Relaxed structures from a DFT study of gaseous AlCl2(NH2); name: amidodichloroaluminium

They can include metastable forms and fragments. An ion may have rearranged or come apart. Learned potentials proposed many of the starting structures.

The neutral form of AlCl2(NH2) (1 Al, 2 Cl, 2 H and 1 N atoms, singlet), relaxed in ωB97X-D3(BJ):
6
pbc="F F F"
Al 0.483 0.062 -0.522
Cl 0.047 1.162 -2.233
Cl 2.341 -0.859 -0.351
N -0.7 -0.089 0.758
H -1.617 0.329 0.738
H -0.554 -0.605 1.61

The cation of AlCl2(NH2) (1 Al, 2 Cl, 2 H and 1 N atoms, charge +1, doublet), relaxed in ωB97X-D3(BJ):
6
pbc="F F F"
Al 0.317 -0.461 0.767
Cl -0.78 0.085 2.379
Cl 1.858 -1.661 0.235
N -0.337 0.491 -0.815
H -1.111 1.164 -0.808
H 0.052 0.383 -1.758

The anion of AlCl2(NH2) (1 Al, 2 Cl, 2 H and 1 N atoms, charge -1, doublet), relaxed in ωB97X-D3(BJ):
6
pbc="F F F"
Al 0.281 -0.506 -0.78
Cl -0.04 1.267 -2.068
Cl 2.415 -0.536 -0.152
N -0.823 -0.245 0.657
H -1.233 0.669 0.788
H -0.601 -0.649 1.555
